Relaxed crystal structures

Zr6P2O (C2/m), relaxed in r2SCAN+rVV10:
{"group": "C2/m", "cell": {"a": 10.777, "b": 3.524, "c": 8.363, "beta": 92}, "sites": [["Zr", "4i", 0.0622, 0, 0.7455], ["Zr", "4i", 0.3595, 0, 0.5585], ["Zr", "4i", 0.3623, 0, 0.9512], ["P", "4i", 0.2471, 0, 0.2506], ["O", "2a", 0, 0, 0]]}

ZrRuP (P-62m), relaxed in r2SCAN+rVV10:
{"group": "P-62m", "cell": {"a": 6.429, "c": 3.802}, "sites": [["Zr", "3g", 0.5836, 0, 0.5], ["Ru", "3f", 0.2448, 0, 0], ["P", "2c", "1/3", "2/3", 0], ["P", "1b", 0, 0, 0.5]]}

Zr2P3Se (P4mm), relaxed in r2SCAN+rVV10:
{"group": "P4mm", "cell": {"a": 3.638, "c": 7.948}, "sites": [["P", "2c", 0.5, 0, 0], ["Zr", "1a", 0, 0, 0.2609], ["Se", "1a", 0, 0, 0.6191], ["Zr", "1b", 0.5, 0.5, 0.7439], ["P", "1b", 0.5, 0.5, 0.3763]]}

Zr2P3S (P4/nmm), relaxed in r2SCAN+rVV10:
{"group": "P4/nmm", "origin": 2, "cell": {"a": 3.583, "c": 15.716}, "sites": [["P", "4f", 0.75, 0.25, 0.2489], ["Zr", "2c", 0.25, 0.25, 0.1206], ["S", "2c", 0.25, 0.25, 0.9383], ["Zr", "2c", 0.25, 0.25, 0.6171], ["P", "2c", 0.25, 0.25, 0.4408]]}

Zr2SiPS2 (P-4m2), relaxed in r2SCAN+rVV10:
{"group": "P-4m2", "cell": {"a": 3.55, "c": 8.017}, "sites": [["Si", "1a", 0, 0, 0], ["P", "1b", 0.5, 0.5, 0], ["Zr", "2g", 0, 0.5, 0.261], ["S", "2g", 0, 0.5, 0.6228]]}

Zr2P3S (P4mm), relaxed in PBEsol:
{"group": "P4mm", "cell": {"a": 3.555, "c": 7.782}, "sites": [["P", "2c", 0.5, 0, 0], ["Zr", "1a", 0, 0, 0.2661], ["S", "1a", 0, 0, 0.6223], ["Zr", "1b", 0.5, 0.5, 0.7356], ["P", "1b", 0.5, 0.5, 0.3804]]}

Zr2PCl2 (R-3m), relaxed in r2SCAN+rVV10:
{"group": "R-3m", "cell": {"a": 3.703, "c": 26.991}, "sites": [["P", "3a", 0, 0, 0], ["Zr", "6c", 0, 0, 0.3831], ["Cl", "6c", 0, 0, 0.221]]}

Zr2PCl2 (P-3m1), relaxed in r2SCAN+rVV10:
{"group": "P-3m1", "cell": {"a": 3.704, "c": 9.018}, "sites": [["P", "1a", 0, 0, 0], ["Zr", "2d", "1/3", "2/3", 0.1488], ["Cl", "2d", "2/3", "1/3", 0.3359]]}

Zr2PCl2 (P63/mmc), relaxed in r2SCAN+rVV10:
{"group": "P6_3/mmc", "cell": {"a": 3.489, "c": 19.625}, "sites": [["P", "2c", "1/3", "2/3", 0.25], ["Zr", "4e", 0, 0, 0.1646], ["Cl", "4f", "2/3", "1/3", 0.0766]]}

Zr2PCl2 (R-3m), relaxed in r2SCAN+rVV10:
{"group": "R-3m", "cell": {"a": 3.513, "c": 29.056}, "sites": [["P", "3a", 0, 0, 0], ["Zr", "6c", 0, 0, 0.3878], ["Cl", "6c", 0, 0, 0.1149]]}
